Relaxed crystal structures

Pt2CrO6 (P42/mnm), relaxed in r2SCAN+U:
{"group": "P4_2/mnm", "cell": {"a": 4.503, "c": 9.283}, "sites": [["Pt", "4e", 0, 0, 0.3324], ["Cr", "2a", 0, 0, 0], ["O", "4f", 0.3045, 0.3045, 0], ["O", "8j", 0.309, 0.309, 0.3376]]}

Pt2CrO6 (P21/c), relaxed in r2SCAN+U:
{"group": "P2_1/c", "cell": {"a": 7.592, "b": 4.572, "c": 5.385, "beta": 90.83}, "sites": [["Cr", "2a", 0, 0, 0], ["Pt", "4e", 0.3288, -0.0007, 0.3294], ["O", "4e", 0.0905, 0.3194, 0.8004], ["O", "4e", 0.4247, 0.3399, 0.1487], ["O", "4e", 0.7676, 0.3337, 0.4859]]}

Pt2CrO6 (C2/m), relaxed in r2SCAN+U:
{"group": "C2/m", "cell": {"a": 14.437, "b": 3.075, "c": 4.393, "beta": 88.15}, "sites": [["Cr", "2a", 0, 0, 0], ["Pt", "4i", 0.6578, 0, 0.4774], ["O", "4i", 0.7738, 0, 0.7288], ["O", "4i", 0.5553, 0, 0.1934], ["O", "4i", 0.1003, 0, 0.6974]]}

Pt2CrO6 (Pmn21), relaxed in r2SCAN+U:
{"group": "Pmn2_1", "cell": {"a": 3.072, "b": 14.456, "c": 4.356}, "sites": [["Pt", "2a", 0, 0.2666, 0.03], ["Pt", "2a", 0, 0.9178, 0.4769], ["Cr", "2a", 0, 0.5742, 0.0248], ["O", "2a", 0, 0.1489, 0.7676], ["O", "2a", 0, 0.8007, 0.7328], ["O", "2a", 0, 0.3686, 0.3287], ["O", "2a", 0, 0.6739, 0.3194], ["O", "2a", 0, 0.033, 0.2212], ["O", "2a", 0, 0.4806, 0.7312]]}
